Relaxed structures from a DFT study of an O vacancy in a stack of amorphous Al2O3 between W(110) electrodes with 6.2 more O per nm²

They can include metastable forms and reference structures, such as a clean host or a free molecule. Learned potentials proposed many of the starting structures, and made any amorphous part.

A periodic cell (Al66O112W80), relaxed in HSE06:
258
Lattice="10.3903 0 0 -0.9665 10.9352 0 0.2203 -0.4904 27.9733" pbc="T T T"
W 0.635 0.221 0.006
W 5.036 9.606 0.033
W 3.144 2.229 0.107
W 0.484 2.791 0.109
W 5.664 4.168 0.098
W 5.203 6.953 0.072
W 2.646 7.615 0.076
W 4.6 0.477 2.203
W 1.964 1.158 2.237
W 9.647 1.872 2.186
W 7.036 2.526 2.22
W 4.339 3.222 2.239
W 1.688 3.931 2.214
W 9.421 4.606 2.186
W 6.765 5.252 2.214
W 1.444 6.638 2.199
W 9.2 7.322 2.182
W 6.526 7.989 2.172
W 1.213 9.378 2.179
W 8.939 10.045 2.166
W 6.263 10.712 2.166
W 4.099 5.941 2.261
W 3.858 8.681 2.259
W 0.717 0.15 4.417
W 8.459 0.829 4.446
W 0.233 5.613 4.445
W 7.976 6.29 4.434
W -0.006 8.351 4.428
W 7.73 9.034 4.402
W 5.069 9.714 4.431
W 5.786 1.52 4.462
W 3.141 2.19 4.466
W 0.481 2.885 4.458
W 8.202 3.576 4.456
W 5.565 4.245 4.488
W 2.903 4.925 4.478
W 5.315 6.967 4.467
W 2.643 7.668 4.461
W 2.403 10.401 4.469
W 9.211 7.335 6.63
W 6.529 8.009 6.621
W 6.278 10.769 6.623
W 4.6 0.502 6.721
W 1.929 1.163 6.742
W 9.64 1.873 6.666
W 7.005 2.572 6.703
W 4.329 3.243 6.738
W 1.663 3.918 6.702
W 9.427 4.61 6.728
W 4.107 5.951 6.742
W 1.462 6.62 6.679
W 3.836 8.707 6.686
W 1.216 9.404 6.684
W 8.941 10.089 6.655
W 6.781 5.277 6.758
W -0.014 8.295 8.746
W 7.824 9.084 8.727
W 3.101 2.191 8.812
W 5.368 7.175 8.809
W 2.656 7.729 8.845
W 5.256 9.745 8.775
W 8.4 0.978 8.89
W 5.704 1.556 8.901
W 0.392 2.817 8.938
W 0.197 5.747 8.931
W 7.968 6.452 8.889
W 0.685 0.183 9.001
W 8.156 3.588 9.003
W 2.833 4.904 9.013
W 5.536 4.164 9.056
W 2.395 10.326 9.088
O 6.749 0.43 10.221
O 1.977 3.278 10.183
O 9.308 9.446 10.168
O 9.841 4.109 10.274
O 4.195 1.182 10.428
O 9.999 1.318 10.419
O 6.662 6.449 10.377
O 1.986 -0.182 10.509
O 4.193 4.722 10.502
O 1.6 5.652 10.515
O 6.995 3.812 10.608
O 2.675 8.877 10.797
Al 4.387 8.348 10.954
Al 0.796 4.296 11.491
Al 1.227 9.587 11.845
Al 6.891 -0.012 11.904
Al 8.762 9.578 11.86
Al 4.266 5.32 12.116
O 4.933 6.98 12.142
O 8.264 7.948 12.125
O 8.587 -0.087 12.155
Al 4.09 1.127 12.217
Al 6.851 6.82 12.167
O 5.246 9.345 12.177
Al 9.764 1.435 12.303
Al 7.287 3.935 12.408
O 0.733 2.753 12.505
O 0.743 7.959 12.477
O 8.03 5.546 12.649
O 8.337 2.497 12.681
O 5.518 4.323 12.738
O 0.387 5.518 12.758
Al 9.494 6.749 12.77
O -0.32 10.339 12.777
O 2.373 10.564 12.872
O 5.773 0.906 12.965
O 3.549 2.602 13.088
Al 1.765 6.715 13.231
O 3.006 5.423 13.345
Al 5.02 8.316 13.635
Al 1.904 2.659 13.791
O 3.26 8.114 13.822
O 6.449 7.315 14.04
O 9.757 1.071 14.189
Al 5.041 3.384 14.181
O 6.915 3.521 14.381
Al 2.44 9.548 14.354
Al 8.376 2.162 14.49
O 9.301 7.378 14.479
Al 0.667 -0.082 14.668
Al 5.776 0.441 14.752
O 1.965 1.169 14.764
O 5.43 9.666 14.816
O 1.53 6.638 15.033
O 0.82 9.344 14.996
O 1.67 3.805 15.145
O 4.784 1.927 15.198
Al 7.722 7.4 15.242
Al 2.712 5.257 15.301
O 9.164 3.53 15.371
O 4.399 4.474 15.514
Al 0.278 7.741 15.548
O 3.276 10.547 15.516
O 7.237 1.176 15.624
Al 7.708 4.422 15.692
Al 3.355 1.086 15.822
Al 0.252 3.758 16.26
O 7.92 6.024 16.319
O 7.439 8.785 16.33
O 0.281 -0.24 16.544
Al 5.765 9.297 16.515
O 6.783 3.637 16.924
Al 5.094 4.095 17.144
O 2.766 5.586 17.117
O -0.576 7.898 17.121
Al 6.667 1.878 17.189
O 0.152 5.257 17.173
O 4.635 8.192 17.271
O 2.682 1.014 17.435
O 0.347 2.511 17.376
Al 8.807 9.379 17.356
Al 0.876 0.97 17.736
O 4.969 2.309 17.715
O 5.38 10.555 17.791
Al 9.144 6.281 17.9
Al 3.85 6.742 17.977
O 5.292 5.61 18.067
O 2.444 8.442 18.424
Al 1.499 5.421 18.458
Al 3.951 9.404 18.609
O 8.127 10.28 18.62
Al 3.823 1.431 18.697
O 7.722 1.799 18.667
O 8.351 4.833 18.789
O 7.801 7.134 19.025
Al 7.646 0.06 19.081
Al 6.672 5.591 19.227
O 0.265 6.538 19.251
Al 7.92 3.332 19.545
O 3.022 6.147 19.474
Al 1.06 8.162 19.479
O 4.276 -0.043 19.557
O 1.111 1.182 19.558
O 0.978 4.174 19.685
O 6.2 3.781 19.759
O -0.049 9.405 19.792
O 3.446 2.69 19.852
O 4.658 8.385 19.952
Al 1.703 2.697 20.262
O 7.001 -0.234 20.611
Al -0.198 5.231 20.68
Al 3.428 7.296 20.743
Al 1.025 -0.139 20.756
Al 7.885 7.276 20.796
Al 4.898 3.294 20.932
O 6.491 6.138 20.972
O 8.897 3.822 21.076
O 1.817 7.944 21.106
Al 5.59 9.204 21.302
Al 4.221 0.115 21.375
O 9.384 6.686 21.487
O 2.485 0.178 21.787
O 4.936 1.694 21.806
O 3.925 4.59 21.759
O 7.297 8.603 21.828
O 10.377 0.501 22.047
O 1.688 2.763 22.045
O 1.031 5.488 21.989
O 4.061 9.681 22.169
O 6.172 3.86 22.289
O 4.346 7.16 22.257
Al 5.372 5.619 22.379
Al 0.715 7.272 22.372
Al 7.883 3.633 22.515
Al 2.302 4.396 22.471
O 7.665 1.874 22.73
Al 9.104 0.992 23.126
Al 1.587 1.158 23.118
O -0.175 8.655 23.174
Al 8.426 8.934 23.244
Al 5.913 2.059 23.272
Al 3.629 8.416 23.485
O 2.106 7.224 23.7
O 7.535 10.425 23.899
O 5.862 5.86 24.077
O 5.72 0.518 24.231
O 3.08 1.623 24.151
O 10.161 2.098 24.169
O 8.023 3.959 24.237
O 2.521 4.52 24.204
O 5.306 8.636 24.374
O 2.548 9.64 24.387
O 1.029 -0.036 24.483
O 8.096 7.743 24.464
O 5.273 3.162 24.572
O -0.149 5.323 24.695
Al 0.799 9.221 24.778
Al 5.944 10.272 24.817
Al 4.055 0.309 24.88
Al 3.52 3.219 24.898
Al 1.535 6.016 24.94
Al 9.6 3.66 25.015
Al 6.455 7.27 25.01
Al 6.444 4.492 25.25
Al 9.193 6.669 25.532
O 0.403 7.565 25.566
Al 10.337 0.804 25.692
O 7.562 5.854 25.902
O 8.705 1.559 26.214
O 2.906 3.025 26.496
O 6.874 -0.356 26.587
O 4.239 0.486 26.632
O 5.1 4.893 26.577
O 2.17 5.725 26.595
O 1.016 9.626 26.641
O 8.725 10.128 26.557
O -0.118 3.539 26.657
O 6.304 7.933 26.692
W 0.237 7.843 27.792
W 8.579 0.32 27.882
W 8.322 2.924 27.854
W 3.194 4.435 27.922
W 8.182 5.757 27.947
W 8.1 8.438 27.938
W 5.91 0.996 27.951
W 0.379 5.165 27.966
W 2.631 9.757 27.959

A periodic cell (Al66O112W80), relaxed in HSE06:
258
Lattice="10.3903 0 0 -0.9665 10.9352 0 0.2203 -0.4904 27.9733" pbc="T T T"
W 0.655 0.265 0.005
W 0.177 5.736 0.006
W 5.052 9.614 0.018
W 3.17 2.242 0.137
W 0.55 2.872 0.062
W 5.678 4.179 0.097
W 5.218 6.974 0.05
W 2.67 7.649 0.083
W 8.974 10.077 2.138
W 4.629 0.491 2.205
W 1.982 1.181 2.231
W 9.673 1.893 2.187
W 7.062 2.541 2.219
W 4.359 3.242 2.239
W 1.7 3.949 2.191
W 9.44 4.632 2.168
W 6.793 5.27 2.194
W 1.463 6.674 2.197
W 9.22 7.35 2.175
W 6.558 8.012 2.153
W 1.237 9.401 2.177
W 6.294 10.729 2.161
W 4.125 5.967 2.253
W 3.888 8.7 2.259
W 0.745 0.157 4.429
W 8.495 0.84 4.428
W 0.506 2.9 4.444
W 8.227 3.589 4.447
W 0.253 5.632 4.43
W 8.001 6.311 4.418
W 0.008 8.376 4.422
W 7.75 9.048 4.404
W 5.093 9.727 4.436
W 5.818 1.525 4.458
W 3.165 2.197 4.457
W 5.594 4.257 4.469
W 2.923 4.943 4.46
W 5.346 6.979 4.461
W 2.665 7.687 4.464
W 2.426 10.411 4.478
W 9.215 7.348 6.624
W 6.536 8.016 6.625
W 6.306 10.774 6.63
W 4.628 0.508 6.732
W 9.684 1.889 6.687
W 7.06 2.56 6.68
W 4.367 3.227 6.702
W 1.689 3.922 6.665
W 9.446 4.621 6.699
W 6.799 5.28 6.748
W 4.121 5.978 6.705
W 1.469 6.645 6.658
W 3.863 8.708 6.705
W 1.246 9.413 6.717
W 8.966 10.11 6.666
W 1.965 1.178 6.751
W 7.815 9.095 8.735
W 3.152 2.221 8.836
W 2.842 4.883 8.843
W -0.06 8.329 8.758
W 5.281 9.744 8.775
W 8.453 0.992 8.893
W 5.748 1.545 8.909
W 5.616 4.161 8.883
W 0.163 5.726 8.892
W 7.983 6.47 8.897
W 5.347 7.122 8.886
W 2.578 7.683 8.932
W 0.735 0.214 9.035
W 0.491 2.865 8.996
W 8.226 3.663 8.999
W 2.398 10.301 9.119
O 4.443 5.223 10.139
O 6.785 0.436 10.232
O 1.813 6.038 10.151
O 9.294 9.481 10.19
O 2.13 3.46 10.261
O 10.081 4.215 10.33
O 4.21 1.158 10.426
O 10.026 1.376 10.425
O 6.754 6.623 10.425
O 2.007 -0.178 10.566
O 7.052 3.873 10.56
O 2.692 8.89 10.823
Al 4.406 8.368 10.976
Al 1.09 4.348 11.618
Al 6.921 -0.041 11.903
Al 4.294 5.319 11.869
Al 1.241 9.568 11.898
Al 8.791 9.609 11.901
O 8.622 -0.042 12.173
Al 4.074 1.067 12.223
O 4.946 6.95 12.183
Al 6.873 6.874 12.211
O 8.28 7.996 12.203
O 5.314 9.296 12.206
Al 9.777 1.524 12.303
Al 7.24 3.95 12.401
O 0.799 2.746 12.508
O 0.753 7.938 12.475
O 5.391 4.191 12.556
O 2.722 5.246 12.601
O 7.992 5.558 12.645
O 8.328 2.531 12.704
O 0.344 5.546 12.707
Al 9.477 6.749 12.782
O -0.279 10.299 12.84
O 5.756 0.844 12.931
O 2.413 10.499 12.923
O 3.514 2.49 13.163
Al 1.789 6.675 13.181
Al 5.008 8.217 13.647
O 3.234 8.015 13.812
Al 1.858 2.526 13.872
Al 4.941 3.369 14.112
O 6.459 7.26 14.088
O 9.846 1.137 14.178
O 6.799 3.608 14.302
Al 2.474 9.492 14.419
Al 8.369 2.108 14.488
O 9.314 7.303 14.516
Al 0.692 -0.136 14.706
Al 5.752 0.34 14.689
O 5.367 9.557 14.821
O 2.022 1.08 14.867
O 1.567 6.5 15.035
O 0.873 9.225 15.026
O 1.481 3.668 15.212
O 4.855 1.893 15.25
O 4.131 4.478 15.348
Al 7.739 7.306 15.295
O 7.176 1.14 15.471
O 8.975 3.442 15.514
Al 2.451 5.081 15.581
Al 0.291 7.655 15.581
O 3.284 10.54 15.581
Al 7.525 4.385 15.72
Al 3.346 1.068 16.042
Al 0.082 3.548 16.397
O 7.931 5.933 16.367
O 7.365 8.647 16.412
O -0.757 10.524 16.442
Al 5.653 9.069 16.504
Al 6.185 2.013 16.775
O 6.322 3.748 16.772
Al 4.659 4.221 17.149
O 9.794 7.763 17.145
O 4.495 7.961 17.149
O 0.203 5.093 17.253
O 2.849 5.214 17.328
Al 8.782 9.259 17.339
O 0.159 2.271 17.461
O 2.456 0.738 17.556
O 4.453 2.317 17.552
O 5.294 10.208 17.838
Al 0.566 0.696 17.91
Al 9.101 6.073 17.979
Al 3.806 6.687 18.141
O 7.215 1.695 18.174
O 5.21 5.554 18.227
O 2.406 8.267 18.388
O 8.213 10.498 18.446
Al 1.463 5.257 18.639
Al 3.849 9.321 18.599
O 8.241 4.507 18.746
Al 7.563 0.098 18.802
Al 3.573 1.332 18.764
O 7.834 6.9 19.11
Al 6.659 5.315 19.304
O 0.223 6.426 19.301
Al 7.808 2.876 19.433
Al 0.993 8.072 19.444
O 4.188 -0.12 19.607
O 2.921 6.075 19.589
O -0.042 9.412 19.599
O 0.942 1.104 19.728
O 6.113 3.568 19.796
O 0.93 4.085 19.85
O 4.577 8.297 19.923
O 3.325 2.561 19.973
Al 1.584 2.583 20.42
O 7.159 -0.316 20.508
Al 0.86 -0.304 20.828
Al 3.351 7.249 20.821
Al -0.187 5.232 20.88
Al 7.844 7.143 20.888
Al 4.842 3.178 20.989
O 6.47 5.992 21.018
O 1.772 8.012 21.087
Al 5.534 9.123 21.245
Al 8.355 0.868 21.292
Al 4.006 0.074 21.443
O 9.014 4.102 21.457
O 9.449 6.818 21.529
O 9.764 -0.201 21.813
O 3.925 4.526 21.802
O 7.16 8.52 21.824
O 2.255 0.19 21.903
O 4.83 1.6 21.892
O 1.135 5.581 22.051
O 4.027 9.67 22.122
O 1.647 2.769 22.183
O 4.331 7.129 22.283
O 6.154 3.755 22.377
Al 5.372 5.538 22.408
Al 0.7 7.34 22.386
Al 2.313 4.394 22.526
Al 7.906 3.5 22.579
O 7.595 1.724 22.663
Al 8.451 9.206 23.098
O -0.136 8.71 23.175
Al 5.892 2.034 23.299
Al 1.511 1.345 23.412
Al 3.633 8.433 23.505
O 2.123 7.288 23.745
O 5.895 5.851 24.09
O 0.016 2.162 24.241
O 7.587 10.434 24.192
O 5.706 0.508 24.274
O 3.075 1.652 24.288
O 8.025 3.815 24.331
O 2.558 4.55 24.263
O 8.119 7.8 24.326
O 5.285 8.659 24.374
O 2.543 9.687 24.384
O 0.939 -0.063 24.459
O 5.264 3.139 24.656
O -0.12 5.348 24.685
Al 0.785 9.258 24.734
Al 5.948 10.287 24.845
Al 4.067 0.322 24.922
Al 1.562 6.042 24.935
Al 6.496 7.33 24.917
Al 3.524 3.248 25.008
Al 9.699 3.632 24.959
Al 9.762 0.584 25.118
Al 6.483 4.479 25.236
Al 9.188 6.725 25.367
O 0.378 7.616 25.572
O 7.642 5.859 25.871
O 8.668 1.582 26.203
O 6.874 -0.339 26.624
O 2.746 3.022 26.575
O 5.098 4.887 26.578
O 2.167 5.762 26.615
O 1.034 9.67 26.645
O 8.775 10.204 26.582
O 4.262 0.504 26.671
O 10.183 3.61 26.7
O 6.331 7.937 26.652
W 0.232 7.875 27.736
W 8.357 2.937 27.85
W 8.629 0.371 27.879
W 3.216 4.488 27.937
W 8.213 5.797 27.897
W 8.104 8.44 27.929
W 5.939 1.014 27.966
W 2.642 9.783 27.968
